Relaxed structures: Pm-3m NdHg(100) on I-42d CdSiAs2(101)

10 cells of NdHg(100) on 4 of CdSiAs2(101), with [03-1] along [010]; the film is strained by +3.3% and −1.8% in the plane and −1.2% along its normal. The learned potential PET-MAD placed the film on the substrate, for up to three pairs of terminations. DFT then relaxed up to 6 Å on each side of the interface, with the rest of the substrate held and the rest of the film rigid, and the same atoms of each slab alone.

The strained slab of Pm-3m NdHg(100) alone (40 Hg and 40 Nd atoms), relaxed in r2SCAN+rVV10:
80
Lattice="11.7998 0 0 0 12.4103 0 0 0 26.88" pbc="T T F"
Nd 9.124 0.535 7.097
Nd 5.584 1.776 7.097
Nd 2.045 3.017 7.097
Nd 10.304 4.258 7.097
Nd 6.764 5.499 7.097
Nd 3.224 6.74 7.097
Nd 11.484 7.981 7.097
Nd 7.944 9.222 7.097
Nd 4.404 10.463 7.097
Nd 0.865 11.704 7.097
Hg 3.224 0.536 8.713
Hg 11.484 1.777 8.713
Hg 7.944 3.018 8.713
Hg 4.404 4.259 8.713
Hg 0.864 5.5 8.713
Hg 9.124 6.741 8.713
Hg 5.584 7.982 8.713
Hg 2.044 9.223 8.713
Hg 10.304 10.464 8.713
Hg 6.764 11.705 8.713
Nd 9.124 0.537 10.689
Nd 5.584 1.778 10.69
Nd 2.044 3.019 10.69
Nd 10.304 4.26 10.69
Nd 6.764 5.501 10.69
Nd 3.224 6.742 10.689
Nd 11.484 7.983 10.69
Nd 7.944 9.224 10.689
Nd 4.404 10.465 10.69
Nd 0.864 11.706 10.69
Hg 3.223 0.539 12.523
Hg 11.483 1.78 12.523
Hg 7.943 3.021 12.523
Hg 4.403 4.262 12.523
Hg 0.864 5.503 12.523
Hg 9.123 6.744 12.523
Hg 5.583 7.985 12.523
Hg 2.044 9.226 12.523
Hg 10.303 10.467 12.523
Hg 6.763 11.708 12.523
Nd 9.123 0.539 14.399
Nd 5.583 1.78 14.399
Nd 2.044 3.021 14.399
Nd 10.303 4.262 14.399
Nd 6.763 5.503 14.399
Nd 3.223 6.744 14.399
Nd 11.483 7.985 14.399
Nd 7.943 9.226 14.399
Nd 4.403 10.467 14.399
Nd 0.864 11.708 14.399
Hg 3.23 0.533 16.407
Hg 11.49 1.774 16.407
Hg 7.95 3.015 16.407
Hg 4.41 4.257 16.407
Hg 0.87 5.498 16.407
Hg 9.13 6.739 16.407
Hg 5.59 7.98 16.407
Hg 2.05 9.221 16.407
Hg 10.31 10.462 16.407
Hg 6.77 11.703 16.407
Nd 9.126 0.548 18.386
Nd 5.586 1.789 18.386
Nd 2.046 3.03 18.386
Nd 10.306 4.271 18.386
Nd 6.766 5.512 18.386
Nd 3.226 6.753 18.386
Nd 11.486 7.994 18.386
Nd 7.946 9.235 18.386
Nd 4.406 10.476 18.386
Nd 0.866 11.717 18.386
Hg 3.225 0.548 20.203
Hg 11.485 1.79 20.203
Hg 7.945 3.03 20.203
Hg 4.405 4.271 20.203
Hg 0.866 5.513 20.203
Hg 9.125 6.754 20.203
Hg 5.585 7.995 20.203
Hg 2.046 9.236 20.203
Hg 10.305 10.477 20.203
Hg 6.765 11.718 20.203

The interface (80 As, 40 Cd, 40 Hg, 40 Nd and 40 Si atoms), relaxed in r2SCAN+rVV10:
240
Lattice="11.7998 0 0 0 12.4103 0 0 0 53.76" pbc="T T F"
As 0.9 6.639 6.552
As 6.8 6.639 6.552
Cd 2.827 5.122 7.026
Cd 8.727 5.122 7.026
Cd 2.498 8.332 7.827
Cd 8.398 8.332 7.827
As 1.248 10.627 8.116
As 7.148 10.627 8.116
As 4.672 3.935 8.273
As 10.572 3.935 8.273
Si 0.032 5.946 8.623
Si 5.932 5.946 8.623
As 1.67 1.82 9.036
As 7.57 1.82 9.036
Si 2.625 12.159 9.197
Si 8.525 12.159 9.197
As 4.634 7.859 9.316
As 10.534 7.859 9.316
Si 5.855 9.783 9.919
Si 11.755 9.783 9.919
Si 3.009 3.571 9.957
Si 8.909 3.571 9.957
As 1.493 5.361 10.419
As 7.393 5.361 10.419
As 4.479 11.655 10.441
As 10.379 11.655 10.441
Cd 0.1 1.312 11.165
Cd 6 1.312 11.165
Cd 2.928 7.386 11.28
Cd 8.828 7.386 11.28
As 4.198 3.092 11.921
As 10.098 3.092 11.921
As 1.22 9.309 11.878
As 7.12 9.309 11.878
Cd 0 4.995 12.542
Cd 5.9 4.995 12.542
Cd 2.95 11.2 12.542
Cd 8.85 11.2 12.542
As 1.475 0.805 13.401
As 7.375 0.805 13.401
As 4.425 7.01 13.401
As 10.325 7.01 13.401
Si 2.95 2.593 13.84
Si 8.85 2.593 13.84
Si 0 8.799 13.84
Si 5.9 8.799 13.84
As 1.713 4.495 14.489
As 7.613 4.495 14.489
As 4.663 10.7 14.489
As 10.563 10.7 14.489
Si 0 0.192 15.137
Si 5.9 0.192 15.137
Si 2.95 6.397 15.137
Si 8.85 6.397 15.137
As 4.425 1.981 15.577
As 10.325 1.981 15.577
As 1.475 8.186 15.577
As 7.375 8.186 15.577
Cd 0 3.996 16.435
Cd 5.9 3.996 16.435
Cd 2.95 10.201 16.435
Cd 8.85 10.201 16.435
As 4.186 5.898 17.084
As 10.086 5.898 17.084
As 1.237 12.103 17.084
As 7.136 12.103 17.084
Cd 2.95 1.594 17.733
Cd 8.85 1.594 17.733
Cd 0 7.8 17.733
Cd 5.9 7.8 17.733
As 1.475 3.61 18.591
As 7.375 3.61 18.591
As 4.425 9.815 18.591
As 10.325 9.815 18.591
Si 2.95 5.398 19.03
Si 8.85 5.398 19.03
Si 0 11.603 19.03
Si 5.9 11.603 19.03
As 4.663 1.095 19.679
As 10.563 1.095 19.679
As 1.713 7.3 19.679
As 7.613 7.3 19.679
Si 0 2.997 20.328
Si 5.9 2.997 20.328
Si 2.95 9.202 20.328
Si 8.85 9.202 20.328
As 4.425 4.785 20.767
As 10.325 4.785 20.767
As 1.475 10.991 20.767
As 7.375 10.991 20.767
Cd 2.95 0.596 21.626
Cd 8.85 0.596 21.626
Cd 0 6.801 21.626
Cd 5.9 6.801 21.626
As 1.237 2.497 22.274
As 7.136 2.497 22.274
As 4.186 8.703 22.274
As 10.086 8.703 22.274
Cd 2.95 4.399 22.923
Cd 8.85 4.399 22.923
Cd 0 10.604 22.923
Cd 5.9 10.604 22.923
As 4.425 0.209 23.782
As 10.325 0.209 23.782
As 1.475 6.415 23.782
As 7.375 6.415 23.782
Si 0 1.998 24.221
Si 5.9 1.998 24.221
Si 2.95 8.203 24.221
Si 8.85 8.203 24.221
As 4.663 3.9 24.87
As 10.563 3.9 24.87
As 1.713 10.105 24.87
As 7.613 10.105 24.87
Si 0 5.802 25.519
Si 5.9 5.802 25.519
Si 2.95 12.007 25.519
Si 8.85 12.007 25.519
As 1.475 1.385 25.958
As 7.375 1.385 25.958
As 4.425 7.59 25.958
As 10.325 7.59 25.958
Cd 2.95 3.4 26.816
Cd 8.85 3.4 26.816
Cd 0 9.605 26.816
Cd 5.9 9.605 26.816
As 1.246 5.306 27.422
As 7.178 5.346 27.439
As 4.236 11.533 27.457
As 10.067 11.491 27.504
Cd 11.727 1.01 28.089
Cd 8.843 7.281 28.136
Cd 6.009 0.967 28.164
Cd 2.966 7.171 28.151
As 4.539 3.007 28.884
As 1.51 9.228 28.926
As 7.378 9.309 28.936
As 10.29 3.035 29.05
Si 11.776 4.827 29.329
Si 5.919 4.922 29.377
Si 2.993 10.993 29.385
Si 8.872 11.056 29.524
As 1.643 0.41 30.011
As 10.634 6.759 30.013
As 7.735 0.651 30.178
As 4.577 6.676 30.193
Si 2.939 2.347 30.481
Si 0.129 8.636 30.742
Si 5.96 8.59 30.666
Si 8.876 2.647 30.924
As 1.674 4.316 30.873
As 7.42 4.511 31.192
As 4.457 10.385 31.191
As 10.196 10.186 31.325
Cd 5.996 0.067 32.009
Cd 4.755 4.593 32.18
Cd 0.778 11.448 32.16
Hg 9.666 6.399 32.427
As 3.834 1.829 32.605
Cd 0.409 3.215 32.875
Hg 6.908 8.071 32.923
Hg 0.721 8.442 33.243
As 9.531 2.825 33.307
Hg 1.945 5.758 33.268
Hg 3.587 9.246 33.548
Hg 10.21 11.979 33.816
Hg 6.124 2.479 33.927
Hg 1.708 0.924 34.034
Hg 7.241 10.935 34.047
Hg 4.749 6.318 34.289
Nd 7.644 5.086 34.418
Nd 9.518 8.898 34.558
Nd 4.435 12.085 34.913
Nd 3.298 3.561 35.189
Nd 11.072 5.805 35.216
Nd 8.121 1.045 35.544
Nd 0.921 10.811 35.556
Nd 11.378 2.228 35.71
Nd 2.289 7.508 35.804
Nd 6.038 8.579 35.872
Hg 8.417 7.016 37.048
Hg 2.355 1.088 37.245
Hg 9.18 3.853 37.179
Hg 5.639 2.265 37.292
Hg 4.647 5.851 37.329
Hg 11.408 8.438 37.307
Hg 1.108 4.694 37.437
Hg 3.487 9.986 37.362
Hg 6.884 11.164 37.378
Hg 10.466 12.1 37.469
Nd 8.121 1.046 39.203
Nd 11.661 2.287 39.203
Nd 3.401 3.528 39.203
Nd 6.941 4.769 39.203
Nd 10.481 6.01 39.203
Nd 2.221 7.251 39.203
Nd 5.761 8.492 39.203
Nd 9.301 9.733 39.203
Nd 1.041 10.974 39.203
Nd 4.581 12.215 39.203
Hg 2.221 1.046 41.08
Hg 5.761 2.287 41.08
Hg 9.301 3.528 41.08
Hg 1.041 4.769 41.08
Hg 4.581 6.01 41.08
Hg 8.121 7.251 41.08
Hg 11.661 8.492 41.08
Hg 3.401 9.733 41.08
Hg 6.941 10.974 41.08
Hg 10.481 12.215 41.08
Nd 8.121 1.043 43.034
Nd 11.661 2.284 43.034
Nd 3.401 3.525 43.034
Nd 6.941 4.766 43.034
Nd 10.481 6.007 43.034
Nd 2.221 7.248 43.034
Nd 5.761 8.489 43.034
Nd 9.301 9.73 43.034
Nd 1.042 10.971 43.034
Nd 4.581 12.212 43.034
Hg 2.227 1.042 45.142
Hg 5.767 2.283 45.142
Hg 9.307 3.524 45.142
Hg 1.048 4.765 45.142
Hg 4.587 6.006 45.142
Hg 8.127 7.247 45.142
Hg 11.667 8.488 45.142
Hg 3.407 9.729 45.142
Hg 6.947 10.97 45.142
Hg 10.487 12.211 45.142
Nd 8.126 1.036 46.922
Nd 11.666 2.277 46.922
Nd 3.406 3.518 46.922
Nd 6.946 4.759 46.922
Nd 10.486 6 46.922
Nd 2.226 7.241 46.922
Nd 5.766 8.482 46.922
Nd 9.306 9.723 46.922
Nd 1.046 10.964 46.922
Nd 4.586 12.205 46.922

The strained slab of Pm-3m NdHg(100) alone (40 Hg and 40 Nd atoms), relaxed in r2SCAN+rVV10:
80
Lattice="11.7998 0 0 0 12.4103 0 0 0 26.88" pbc="T T F"
Hg 2.331 1.052 6.913
Hg 5.871 2.293 6.913
Hg 9.411 3.534 6.913
Hg 1.151 4.775 6.913
Hg 4.691 6.016 6.913
Hg 8.231 7.257 6.913
Hg 11.771 8.498 6.913
Hg 3.511 9.739 6.913
Hg 7.051 10.98 6.913
Hg 10.591 12.221 6.913
Nd 8.231 1.052 8.666
Nd 11.771 2.293 8.666
Nd 3.511 3.534 8.666
Nd 7.051 4.775 8.666
Nd 10.591 6.016 8.666
Nd 2.331 7.257 8.666
Nd 5.871 8.498 8.666
Nd 9.411 9.739 8.666
Nd 1.151 10.98 8.666
Nd 4.691 12.221 8.666
Hg 2.332 1.058 10.589
Hg 5.872 2.299 10.589
Hg 9.412 3.54 10.589
Hg 1.152 4.781 10.589
Hg 4.692 6.022 10.589
Hg 8.232 7.263 10.589
Hg 11.772 8.504 10.589
Hg 3.512 9.745 10.589
Hg 7.052 10.986 10.589
Hg 10.591 12.227 10.589
Nd 8.231 1.059 12.483
Nd 11.771 2.3 12.483
Nd 3.511 3.541 12.483
Nd 7.051 4.782 12.483
Nd 10.591 6.023 12.483
Nd 2.331 7.264 12.483
Nd 5.871 8.505 12.483
Nd 9.411 9.746 12.483
Nd 1.151 10.988 12.483
Nd 4.691 12.229 12.483
Hg 2.331 1.059 14.36
Hg 5.871 2.3 14.36
Hg 9.411 3.541 14.36
Hg 1.151 4.782 14.36
Hg 4.691 6.023 14.36
Hg 8.231 7.264 14.36
Hg 11.771 8.505 14.36
Hg 3.511 9.746 14.36
Hg 7.051 10.988 14.36
Hg 10.591 12.229 14.36
Nd 8.231 1.056 16.314
Nd 11.771 2.297 16.314
Nd 3.511 3.538 16.314
Nd 7.051 4.779 16.314
Nd 10.591 6.021 16.314
Nd 2.331 7.261 16.314
Nd 5.871 8.502 16.314
Nd 9.411 9.743 16.314
Nd 1.151 10.985 16.314
Nd 4.691 12.226 16.314
Hg 2.337 1.055 18.421
Hg 5.877 2.296 18.421
Hg 9.417 3.537 18.421
Hg 1.157 4.778 18.421
Hg 4.697 6.019 18.421
Hg 8.237 7.26 18.421
Hg 11.777 8.501 18.421
Hg 3.517 9.742 18.421
Hg 7.057 10.983 18.421
Hg 10.597 12.224 18.421
Nd 8.236 1.049 20.202
Nd 11.776 2.29 20.202
Nd 3.516 3.531 20.202
Nd 7.056 4.772 20.202
Nd 10.596 6.013 20.202
Nd 2.336 7.254 20.202
Nd 5.876 8.495 20.202
Nd 9.416 9.736 20.202
Nd 1.156 10.977 20.202
Nd 4.696 12.218 20.202
